Relaxed structures from a DFT study of N on O's site in a stack of orthorhombic Hf0.5Zr0.5O2 between W(001) electrodes with 6.0 more O per nm²

They can include metastable forms and reference structures, such as a clean host or a free molecule. Learned potentials proposed many of the starting structures, and made any amorphous part.

A periodic cell (Hf30NO135W78Zr30), relaxed in r2SCAN:
274
Lattice="11.3919 0 0 0.3881 11.6729 0 0.3466 0.543 26.3883" pbc="T T T"
W 9.278 5.01 0.008
W 6.702 6.947 0.047
W 8.488 9.511 0.048
W 9.926 0.454 0.121
W 2.97 1.58 0.11
W 0.437 3.258 0.077
W 2.296 5.985 0.084
W 4.088 8.782 0.062
W 7.027 4.641 1.543
W 7.714 0.147 1.595
W 0.734 0.991 1.569
W 5.172 2.044 1.584
W 9.556 2.762 1.591
W 2.617 3.804 1.599
W 11.41 5.488 1.596
W 4.46 6.53 1.597
W 8.899 7.276 1.577
W 1.907 8.267 1.571
W 6.284 9.208 1.565
W 10.682 9.935 1.575
W 3.745 11.012 1.605
W 9.929 0.582 3.177
W 2.979 1.535 3.188
W 7.365 2.406 3.182
W 0.389 3.278 3.185
W 4.816 4.227 3.166
W 9.211 5.076 3.16
W 2.24 6.002 3.19
W 6.666 6.915 3.162
W 11.073 7.776 3.174
W 4.1 8.728 3.192
W 8.494 9.594 3.187
W 1.52 10.483 3.172
W 5.928 11.42 3.203
W 0.752 1.059 4.692
W 9.563 2.859 4.716
W 2.59 3.753 4.705
W 6.998 4.649 4.704
W 11.405 5.544 4.711
W 4.442 6.457 4.669
W 8.849 7.359 4.7
W 1.883 8.244 4.68
W 6.291 9.178 4.714
W 10.699 10.042 4.694
W 3.734 10.949 4.728
W 7.735 0.18 4.787
W 5.183 1.972 4.761
W 9.986 0.682 6.251
W 2.976 1.469 6.26
W 0.382 3.355 6.317
W 4.769 4.198 6.339
W 9.188 5.124 6.26
W 2.216 5.991 6.307
W 6.626 6.891 6.272
W 11.053 7.833 6.279
W 4.085 8.711 6.336
W 8.536 9.665 6.35
W 1.539 10.466 6.293
W 7.357 2.427 6.355
W 5.96 11.38 6.456
W 4.419 6.505 7.653
W 0.769 0.983 7.787
W 2.53 3.562 7.794
W 8.756 7.312 7.797
W 1.78 8.073 7.771
W 6.284 9.069 7.802
W 10.732 10.128 7.783
W 5.018 1.934 7.943
W 9.543 3.005 7.88
W 7.075 4.724 7.876
W 11.284 5.732 7.915
W 3.574 10.999 7.935
W 8.06 0.377 8.091
N 6.227 0.195 8.505
O 1.651 2.108 9.3
O 8.392 3.971 9.326
O 9.864 6.482 9.277
O 11.811 11.617 9.425
O 3.866 0.678 9.452
O 7.803 7.942 9.542
O 10.557 9.146 9.512
O 2.805 4.304 9.573
O 4.235 6.66 9.571
O 5.422 9.271 9.565
O 6.354 5.338 9.746
O 2.963 10.228 9.734
O 5.284 2.866 9.848
O 10.608 2.873 9.765
O 1.759 7.95 9.79
O 0.539 5.492 9.874
O 8.689 0.464 10.037
Zr 8.149 5.915 10.449
Zr 1.908 0.338 10.464
Zr 3.63 8.411 10.513
Zr 1.057 3.685 10.612
Zr 4.498 4.837 10.591
Zr 11.344 7.392 10.577
Zr 8.86 2.471 10.742
Zr 10.484 10.777 10.798
Zr 5.197 1.138 10.944
Zr 6.924 9.044 10.998
O 6.313 11.035 11.791
O 7.185 1.739 11.859
O 1.326 1.936 11.935
O 8.253 4.28 11.882
O 9.799 6.475 11.881
O 3.724 6.584 11.942
O 0.854 11.167 11.915
O 2.895 4.082 11.986
O 5.211 8.687 12.011
O 10.799 8.99 11.968
O 3.44 0.371 12.114
O 7.3 7.244 12.117
O 8.39 9.699 12.246
O 5.647 4.969 12.43
O 1.115 7.279 12.448
O 2.888 9.391 12.362
O 10.063 2.632 12.473
O 0.463 4.622 12.484
O 4.896 2.377 12.579
O 9.843 11.79 12.552
Hf 7.903 11.636 13.148
Hf 11.18 1.068 13.241
Hf 2.959 2.367 13.232
Hf 6.667 3.379 13.184
Hf 9.955 4.636 13.177
Hf 2.17 5.706 13.165
Hf 5.378 6.896 13.197
Hf 9.219 8.017 13.194
Hf 1.058 9.291 13.213
Hf 4.56 10.359 13.174
O 7.298 1.647 14.412
O 8.173 4.163 14.437
O 9.7 6.32 14.437
O 6.136 11.148 14.359
O 1.276 1.822 14.507
O 2.792 3.977 14.536
O 3.694 6.465 14.482
O 5.203 8.658 14.462
O 10.624 8.8 14.476
O 0.74 10.991 14.452
O 7.906 8.078 14.819
O 3.707 1.342 14.932
O 3.433 10.43 14.884
O 8.564 10.713 14.913
O 10.036 1.097 15.033
O 5.549 3.427 14.994
O 10.614 3.743 14.978
O 1.051 5.75 14.992
O 6.133 6.044 14.95
O 1.677 8.384 14.989
Zr 5.577 1.399 15.713
Zr 8.92 2.624 15.742
Zr 8 6.057 15.734
Zr 6.856 9.609 15.706
Zr 10.438 10.736 15.742
Zr 1.078 3.753 15.804
Zr 4.428 4.93 15.799
Zr 11.374 7.268 15.777
Zr 3.549 8.369 15.769
Zr 2.406 11.95 15.797
O 7.376 1.89 16.996
O 8.273 4.4 17.003
O 9.793 6.581 17.007
O 5.337 8.909 17.016
O 10.727 9.068 17.011
O 0.847 11.256 17.004
O 6.23 11.39 16.959
O 1.39 2.078 17.073
O 2.903 4.253 17.117
O 3.805 6.738 17.067
O 8.059 9.695 17.445
O 3.183 0.362 17.538
O 4.925 2.404 17.48
O 10.094 2.707 17.51
O 0.449 4.773 17.532
O 5.629 5.034 17.516
O 7.354 7.099 17.465
O 1.139 7.35 17.537
O 2.888 9.449 17.457
O 9.811 11.741 17.514
Hf 7.909 11.7 18.241
Hf 11.157 1.135 18.287
Hf 3.056 2.39 18.35
Hf 6.665 3.448 18.261
Hf 9.942 4.715 18.285
Hf 5.484 7.033 18.321
Hf 9.077 8.129 18.27
Hf 1.005 9.388 18.255
Hf 4.625 10.443 18.282
Hf 2.168 5.788 18.377
O 7.268 1.699 19.541
O 10.593 8.872 19.537
O 0.704 11.035 19.51
O 6.143 11.173 19.52
O 1.262 1.819 19.636
O 8.178 4.178 19.551
O 9.653 6.384 19.556
O 3.698 6.468 19.642
O 5.156 8.692 19.565
O 2.707 3.997 19.692
O 9.98 1.155 20
O 3.739 1.395 20.045
O 5.463 3.472 19.95
O 10.646 3.783 19.997
O 6.144 6.088 20.037
O 7.9 8.152 19.994
O 1.674 8.427 19.965
O 3.44 10.455 20.014
O 8.567 10.769 19.981
O 0.995 5.798 20.098
Zr 5.618 1.418 20.802
Zr 8.941 2.679 20.844
Zr 11.329 7.369 20.819
Zr 10.414 10.792 20.771
Zr 4.446 4.922 20.926
Zr 7.972 6.142 20.87
Zr 3.483 8.451 20.875
Zr 6.89 9.682 20.887
Zr 2.448 11.977 20.859
Zr 1.012 3.778 21.001
O 0.846 11.238 22.033
O 8.279 4.471 22.134
O 9.83 6.656 22.147
O 5.327 9 22.144
O 10.709 9.179 22.115
O 6.258 11.48 22.097
O 7.426 1.97 22.19
O 1.44 2.088 22.299
O 2.924 4.323 22.346
O 3.783 6.824 22.254
O 4.992 2.612 22.391
O 10.337 2.916 22.404
O 1.241 7.587 22.433
O 5.765 5.175 22.501
O 8.165 9.856 22.542
O 9.833 12.001 22.457
O 0.495 5.009 22.639
O 7.382 7.305 22.551
O 2.88 9.562 22.552
O 3.668 12.111 22.586
Hf 11.122 1.166 23.224
Hf 0.973 9.559 23.334
Hf 3.259 2.389 23.391
Hf 6.672 3.54 23.394
Hf 9.945 4.83 23.369
Hf 2.15 6.058 23.36
Hf 5.541 7.112 23.379
Hf 9.146 8.237 23.441
Hf 4.635 10.489 23.443
Hf 7.928 11.808 23.416
O 9.322 6.4 24.631
O 10.826 8.787 24.608
O 6.272 11.059 24.607
O 0.94 11.314 24.562
O 5.162 3.811 24.736
O 8.293 3.901 24.69
O 5.022 8.636 24.681
O 4.13 1.317 24.939
O 6.97 1.701 24.856
O 10.304 1.86 24.867
O 3.639 5.953 24.85
O 9.142 11.111 24.889
O 2.079 3.007 25.005
O 6.321 6.247 25.04
O 1.466 7.275 25.001
O 11.012 4.587 25.097
O 7.972 8.67 25.081
O 3.264 10.329 25.067
W 5.165 4.897 26.296
W 6.23 12.086 26.304
W 7.732 2.944 26.378
W 11.555 8.221 26.384
W 1.875 10.935 26.38

A periodic cell (Hf30NO135W78Zr30), relaxed in r2SCAN:
274
Lattice="11.3919 0 0 0.3881 11.6729 0 0.3466 0.543 26.3883" pbc="T T T"
W 9.329 5.046 0.023
W 6.739 6.954 0.044
W 4.098 8.818 0.04
W 8.528 9.533 0.024
W 9.97 0.517 0.136
W 3.009 1.628 0.1
W 0.473 3.297 0.08
W 2.337 6.029 0.066
W 7.08 4.674 1.537
W 6.316 9.233 1.53
W 7.759 0.18 1.569
W 0.771 1.038 1.564
W 5.216 2.085 1.561
W 9.597 2.799 1.594
W 2.662 3.851 1.575
W 11.456 5.52 1.598
W 4.5 6.564 1.567
W 8.937 7.307 1.576
W 1.931 8.301 1.562
W 10.718 9.973 1.565
W 3.772 11.054 1.557
W 4.872 4.277 3.147
W 4.125 8.76 3.14
W 8.538 9.618 3.147
W 1.548 10.528 3.149
W 5.962 11.454 3.13
W 9.974 0.615 3.204
W 3.014 1.579 3.174
W 7.419 2.444 3.173
W 0.43 3.319 3.199
W 9.254 5.112 3.179
W 2.279 6.045 3.167
W 6.715 6.949 3.157
W 11.095 7.804 3.158
W 4.499 6.501 4.635
W 3.763 11.002 4.64
W 7.772 0.215 4.721
W 0.802 1.11 4.703
W 5.223 2.016 4.709
W 9.618 2.886 4.738
W 2.648 3.8 4.658
W 7.058 4.693 4.706
W 11.444 5.574 4.713
W 8.886 7.383 4.714
W 1.907 8.279 4.658
W 6.32 9.192 4.658
W 10.741 10.086 4.702
W 4.042 8.711 6.249
W 8.543 9.692 6.221
W 1.598 10.534 6.248
W 5.924 11.4 6.242
W 3.049 1.534 6.322
W 7.395 2.425 6.332
W 4.859 4.267 6.299
W 9.239 5.151 6.309
W 2.269 6.044 6.276
W 6.713 6.97 6.323
W 11.048 7.829 6.256
W 9.965 0.681 6.367
W 0.453 3.356 6.36
W 2.682 3.814 7.644
W 4.482 6.539 7.623
W 6.229 9.222 7.682
W 3.691 10.801 7.75
W 0.895 1.125 7.816
W 1.639 8.173 7.79
W 11.017 10.238 7.82
W 5.381 1.938 7.908
W 9.576 3.018 7.864
W 7.027 4.701 7.856
W 11.401 5.718 7.881
W 8.136 11.753 7.985
W 8.851 7.82 8.118
N 8.072 9.72 8.328
O 9.88 6.363 9.192
O 6.194 0.716 9.284
O 8.365 3.75 9.352
O 11.808 11.211 9.446
O 2.741 4.159 9.533
O 4.134 6.626 9.527
O 10.305 8.968 9.459
O 1.707 1.675 9.573
O 5.548 9.042 9.567
O 3.407 10.533 9.7
O 10.622 2.717 9.787
O 6.331 5.227 9.759
O 1.701 8.224 9.827
O 8.667 0.401 9.896
O 4.909 2.812 9.898
O 0.561 5.418 9.908
O 7.965 7.662 9.965
Zr 8.213 5.678 10.422
Zr 3.653 8.432 10.423
Zr 11.345 7.299 10.525
Zr 1.057 3.544 10.579
Zr 4.429 4.826 10.572
Zr 10.26 10.62 10.794
Zr 2.121 11.717 10.762
Zr 8.929 2.262 10.874
Zr 5.253 1.217 11.045
Zr 6.902 8.972 11.058
O 7.103 1.771 11.87
O 8.271 4.185 11.919
O 9.77 6.39 11.876
O 3.68 6.559 11.907
O 10.767 8.875 11.942
O 6.272 10.993 11.867
O 1.265 1.815 12.041
O 2.88 4.005 11.965
O 5.105 8.676 12.004
O 0.599 11.097 11.992
O 3.453 0.422 12.051
O 2.775 9.603 12.183
O 8.471 9.751 12.153
O 9.316 0.326 12.37
O 5.625 4.963 12.41
O 1.129 7.251 12.442
O 7.248 7.319 12.382
O 10.089 2.642 12.538
O 0.469 4.556 12.451
O 4.897 2.375 12.741
Hf 2.149 5.655 13.141
Hf 6.642 3.415 13.238
Hf 9.972 4.628 13.195
Hf 5.327 6.878 13.203
Hf 9.181 7.966 13.175
Hf 1.003 9.224 13.204
Hf 4.547 10.35 13.164
Hf 7.853 11.626 13.178
Hf 11.111 1.038 13.319
Hf 2.924 2.337 13.271
O 7.28 1.649 14.421
O 9.683 6.317 14.437
O 5.169 8.666 14.447
O 6.091 11.152 14.391
O 2.772 3.961 14.541
O 8.161 4.182 14.464
O 3.652 6.45 14.478
O 10.603 8.778 14.463
O 0.685 10.956 14.473
O 1.233 1.799 14.565
O 3.371 10.418 14.826
O 7.934 8.092 14.9
O 8.556 10.69 14.856
O 9.96 1.067 15.039
O 3.671 1.323 14.962
O 10.595 3.726 15.002
O 1.006 5.724 14.956
O 6.101 6.053 14.96
O 1.663 8.353 14.957
O 5.558 3.444 15.065
Zr 5.55 1.402 15.728
Zr 7.974 6.067 15.742
Zr 6.838 9.598 15.724
Zr 8.888 2.636 15.765
Zr 1.058 3.738 15.825
Zr 4.399 4.936 15.819
Zr 11.353 7.245 15.772
Zr 3.522 8.362 15.77
Zr 10.405 10.704 15.776
Zr 2.386 11.919 15.829
O 7.353 1.888 17.006
O 8.246 4.402 17.017
O 9.774 6.573 17.01
O 5.312 8.909 17.01
O 10.715 9.047 17.016
O 0.809 11.255 17.016
O 6.22 11.39 16.97
O 1.371 2.073 17.105
O 2.877 4.254 17.126
O 3.787 6.741 17.065
O 2.856 9.473 17.418
O 8.059 9.7 17.432
O 4.9 2.394 17.496
O 10.073 2.701 17.511
O 0.423 4.779 17.528
O 5.6 5.035 17.53
O 7.331 7.097 17.479
O 1.137 7.346 17.513
O 9.785 11.736 17.518
O 3.556 12.028 17.545
Hf 11.137 1.134 18.304
Hf 6.641 3.449 18.269
Hf 9.917 4.714 18.293
Hf 5.463 7.027 18.33
Hf 9.057 8.12 18.275
Hf 0.986 9.381 18.262
Hf 4.612 10.44 18.289
Hf 7.889 11.705 18.254
Hf 3.034 2.389 18.372
Hf 2.143 5.786 18.389
O 7.243 1.698 19.547
O 10.576 8.858 19.541
O 0.672 11.022 19.514
O 6.126 11.163 19.523
O 8.159 4.167 19.557
O 9.624 6.378 19.562
O 3.681 6.454 19.641
O 5.123 8.688 19.555
O 1.245 1.798 19.657
O 2.675 3.99 19.704
O 5.436 3.474 19.945
O 1.666 8.408 19.942
O 9.952 1.154 19.996
O 3.726 1.386 20.048
O 10.635 3.773 19.984
O 6.128 6.087 20.036
O 7.875 8.153 19.986
O 3.408 10.451 19.994
O 8.554 10.764 19.975
O 0.964 5.797 20.093
Zr 5.599 1.426 20.809
Zr 11.313 7.367 20.829
Zr 10.393 10.793 20.781
Zr 8.931 2.681 20.851
Zr 4.432 4.92 20.937
Zr 7.946 6.146 20.886
Zr 3.463 8.451 20.875
Zr 6.884 9.68 20.894
Zr 2.441 11.968 20.876
Zr 0.98 3.78 21.024
O 0.826 11.25 22.036
O 8.282 4.478 22.132
O 5.312 9.006 22.13
O 10.711 9.185 22.119
O 6.252 11.485 22.091
O 7.409 1.984 22.186
O 9.815 6.668 22.15
O 3.777 6.829 22.242
O 1.433 2.095 22.314
O 4.979 2.643 22.378
O 10.354 2.937 22.389
O 2.91 4.338 22.352
O 1.252 7.605 22.418
O 9.82 12.033 22.441
O 5.773 5.191 22.489
O 7.371 7.329 22.548
O 2.87 9.593 22.527
O 8.172 9.87 22.522
O 0.483 5.039 22.635
O 3.673 12.128 22.578
Hf 11.112 1.178 23.227
Hf 0.975 9.575 23.339
Hf 3.253 2.408 23.389
Hf 6.671 3.555 23.395
Hf 9.935 4.848 23.383
Hf 2.146 6.077 23.362
Hf 5.524 7.123 23.384
Hf 9.144 8.253 23.442
Hf 4.637 10.501 23.432
Hf 7.921 11.825 23.407
O 9.334 6.42 24.638
O 10.828 8.813 24.61
O 6.27 11.079 24.592
O 0.949 11.344 24.554
O 5.171 3.841 24.732
O 8.306 3.917 24.665
O 5.024 8.663 24.656
O 6.98 1.721 24.845
O 3.672 6.012 24.817
O 4.141 1.348 24.923
O 10.282 1.88 24.86
O 9.137 11.113 24.852
O 2.098 3.056 24.999
O 6.35 6.271 25.029
O 1.479 7.313 24.99
O 3.265 10.348 25.044
O 11.039 4.617 25.096
O 7.982 8.689 25.072
W 5.212 4.93 26.294
W 6.262 12.114 26.284
W 7.77 2.972 26.367
W 11.574 8.253 26.382
W 1.889 10.98 26.37

A periodic cell (Hf30O136W78Zr30), relaxed in r2SCAN:
274
Lattice="11.3919 0 0 0.3881 11.6729 0 0.3466 0.543 26.3883" pbc="T T T"
W 9.288 5.01 0.009
W 6.711 6.942 0.046
W 8.502 9.515 0.047
W 9.936 0.465 0.134
W 2.982 1.577 0.106
W 0.442 3.253 0.075
W 2.308 5.992 0.075
W 4.098 8.787 0.058
W 7.041 4.641 1.533
W 7.733 0.147 1.591
W 0.743 0.991 1.562
W 5.183 2.045 1.577
W 9.568 2.763 1.594
W 2.627 3.81 1.576
W 11.418 5.486 1.592
W 4.469 6.534 1.582
W 8.908 7.275 1.572
W 1.917 8.271 1.56
W 6.297 9.205 1.559
W 10.697 9.939 1.576
W 3.757 11.012 1.597
W 4.826 4.229 3.149
W 9.947 0.581 3.198
W 2.99 1.535 3.18
W 7.377 2.405 3.185
W 0.395 3.277 3.182
W 9.216 5.071 3.154
W 2.244 6.006 3.171
W 6.681 6.914 3.151
W 11.08 7.773 3.164
W 4.112 8.731 3.178
W 8.511 9.591 3.191
W 1.536 10.484 3.165
W 5.947 11.417 3.188
W 4.444 6.459 4.649
W 0.787 1.067 4.685
W 5.191 1.965 4.741
W 9.578 2.856 4.735
W 2.603 3.764 4.662
W 7.008 4.64 4.688
W 11.409 5.537 4.703
W 8.865 7.359 4.696
W 1.88 8.248 4.665
W 6.311 9.171 4.71
W 10.713 10.042 4.702
W 3.766 10.961 4.717
W 7.76 0.189 4.768
W 9.189 5.124 6.249
W 6.625 6.861 6.243
W 9.993 0.666 6.295
W 2.989 1.507 6.27
W 0.401 3.34 6.326
W 4.785 4.201 6.309
W 2.215 5.991 6.281
W 11.05 7.821 6.265
W 4.068 8.694 6.31
W 1.575 10.475 6.27
W 7.328 2.409 6.391
W 8.554 9.655 6.368
W 5.983 11.383 6.389
W 2.593 3.73 7.701
W 4.409 6.506 7.654
W 6.209 8.926 7.737
W 0.86 0.996 7.797
W 8.779 7.293 7.789
W 1.721 8.062 7.779
W 10.898 10.165 7.804
W 5.004 1.909 7.948
W 9.528 3.042 7.94
W 7.085 4.743 7.879
W 11.316 5.721 7.932
W 3.689 11.031 7.921
W 8.176 0.541 8.044
O 7.367 10.617 8.032
O 8.395 4.013 9.346
O 9.872 6.459 9.268
O 4.119 0.621 9.397
O 1.603 1.955 9.443
O 11.826 11.459 9.371
O 2.806 4.236 9.55
O 7.823 7.925 9.544
O 10.482 9.134 9.533
O 4.172 6.637 9.563
O 5.429 9.213 9.557
O 6.338 5.359 9.741
O 3.056 10.246 9.709
O 10.591 2.892 9.78
O 1.733 8.019 9.8
O 5.238 2.885 9.87
O 0.562 5.49 9.889
O 8.654 0.43 10.035
Zr 1.901 0.254 10.524
Zr 8.142 5.924 10.456
Zr 3.635 8.407 10.5
Zr 1.062 3.649 10.601
Zr 4.485 4.837 10.591
Zr 11.334 7.393 10.571
Zr 8.825 2.462 10.734
Zr 10.46 10.75 10.804
Zr 6.921 9.038 10.977
Zr 5.198 1.216 11.066
O 6.316 11.055 11.759
O 7.154 1.765 11.878
O 8.242 4.286 11.892
O 9.791 6.481 11.881
O 3.717 6.594 11.944
O 0.828 11.18 11.91
O 1.307 1.935 11.992
O 2.888 4.078 11.979
O 5.206 8.698 12.01
O 10.795 8.99 11.984
O 3.444 0.403 12.118
O 7.289 7.25 12.117
O 8.381 9.701 12.243
O 2.871 9.433 12.328
O 5.639 4.977 12.427
O 10.038 2.629 12.477
O 0.459 4.613 12.475
O 1.112 7.284 12.454
O 9.828 11.794 12.555
O 4.88 2.418 12.671
Hf 6.671 3.414 13.22
Hf 9.955 4.634 13.172
Hf 2.158 5.707 13.161
Hf 5.369 6.901 13.196
Hf 9.211 8.02 13.196
Hf 1.055 9.287 13.222
Hf 4.557 10.352 13.175
Hf 7.902 11.632 13.157
Hf 11.159 1.082 13.254
Hf 2.92 2.381 13.268
O 6.126 11.15 14.348
O 7.292 1.653 14.418
O 9.691 6.323 14.437
O 0.726 10.993 14.449
O 1.257 1.824 14.541
O 2.777 3.989 14.546
O 8.173 4.175 14.453
O 3.685 6.47 14.483
O 5.189 8.666 14.459
O 10.615 8.801 14.484
O 7.895 8.084 14.819
O 6.128 6.05 14.946
O 3.416 10.433 14.867
O 8.555 10.714 14.913
O 10.022 1.098 15.043
O 3.694 1.347 14.951
O 5.559 3.446 15.033
O 10.609 3.742 14.975
O 1.036 5.752 14.986
O 1.672 8.384 14.985
Zr 5.57 1.41 15.72
Zr 7.994 6.064 15.738
Zr 6.849 9.612 15.71
Zr 10.432 10.737 15.747
Zr 8.915 2.629 15.753
Zr 1.063 3.758 15.821
Zr 4.418 4.944 15.81
Zr 11.365 7.268 15.78
Zr 3.54 8.372 15.774
Zr 2.401 11.948 15.81
O 7.37 1.895 17.002
O 8.266 4.407 17.01
O 9.784 6.588 17.009
O 5.328 8.917 17.015
O 10.721 9.072 17.017
O 0.835 11.261 17.006
O 6.225 11.396 16.955
O 1.385 2.084 17.091
O 2.895 4.261 17.124
O 3.802 6.746 17.069
O 2.878 9.462 17.447
O 8.054 9.7 17.442
O 3.177 0.365 17.545
O 4.919 2.405 17.489
O 10.093 2.713 17.51
O 0.437 4.784 17.535
O 5.622 5.043 17.522
O 7.346 7.108 17.464
O 1.138 7.355 17.532
O 9.803 11.747 17.516
Hf 7.903 11.706 18.243
Hf 11.151 1.139 18.295
Hf 6.658 3.453 18.265
Hf 9.932 4.721 18.294
Hf 5.481 7.038 18.327
Hf 9.07 8.135 18.275
Hf 0.998 9.391 18.259
Hf 4.619 10.447 18.287
Hf 3.05 2.395 18.36
Hf 2.161 5.795 18.386
O 7.263 1.703 19.543
O 10.588 8.873 19.541
O 0.695 11.037 19.512
O 6.138 11.175 19.519
O 1.256 1.818 19.647
O 8.172 4.179 19.555
O 9.643 6.388 19.56
O 3.694 6.468 19.644
O 5.146 8.696 19.564
O 2.698 4 19.699
O 5.455 3.476 19.949
O 9.972 1.159 20.001
O 3.736 1.396 20.048
O 10.642 3.785 19.997
O 6.141 6.092 20.037
O 7.89 8.156 19.993
O 1.672 8.425 19.958
O 3.43 10.457 20.01
O 8.563 10.771 19.978
O 0.985 5.801 20.098
Zr 5.615 1.423 20.804
Zr 8.938 2.683 20.848
Zr 11.324 7.372 20.824
Zr 10.407 10.796 20.776
Zr 4.442 4.924 20.931
Zr 7.964 6.146 20.879
Zr 3.476 8.455 20.878
Zr 6.887 9.686 20.891
Zr 2.446 11.979 20.866
Zr 1.004 3.779 21.01
O 0.842 11.243 22.035
O 8.281 4.474 22.135
O 9.826 6.662 22.149
O 5.323 9.005 22.142
O 10.71 9.182 22.116
O 6.26 11.485 22.096
O 7.424 1.975 22.192
O 3.783 6.826 22.249
O 1.441 2.091 22.305
O 2.921 4.327 22.349
O 4.992 2.621 22.385
O 10.343 2.921 22.403
O 1.247 7.594 22.426
O 5.769 5.179 22.497
O 2.878 9.571 22.548
O 8.169 9.86 22.535
O 9.832 12.01 22.457
O 0.492 5.019 22.638
O 7.379 7.312 22.552
O 3.672 12.117 22.583
Hf 11.123 1.17 23.229
Hf 0.974 9.563 23.335
Hf 3.263 2.394 23.394
Hf 6.673 3.544 23.396
Hf 9.944 4.835 23.373
Hf 2.149 6.064 23.359
Hf 5.536 7.115 23.381
Hf 9.145 8.243 23.444
Hf 4.636 10.496 23.444
Hf 7.928 11.812 23.416
O 9.325 6.403 24.633
O 10.827 8.791 24.608
O 6.277 11.057 24.605
O 0.945 11.317 24.561
O 5.15 3.809 24.726
O 8.298 3.902 24.686
O 5.026 8.64 24.675
O 3.65 5.968 24.836
O 4.136 1.311 24.933
O 6.974 1.702 24.855
O 10.306 1.862 24.873
O 9.141 11.107 24.882
O 2.081 3.002 25.003
O 6.329 6.246 25.034
O 1.467 7.282 24.995
O 11.021 4.586 25.093
O 7.977 8.673 25.081
O 3.268 10.332 25.062
W 5.177 4.896 26.288
W 6.245 12.085 26.303
W 7.743 2.942 26.377
W 11.561 8.221 26.383
W 1.882 10.944 26.377
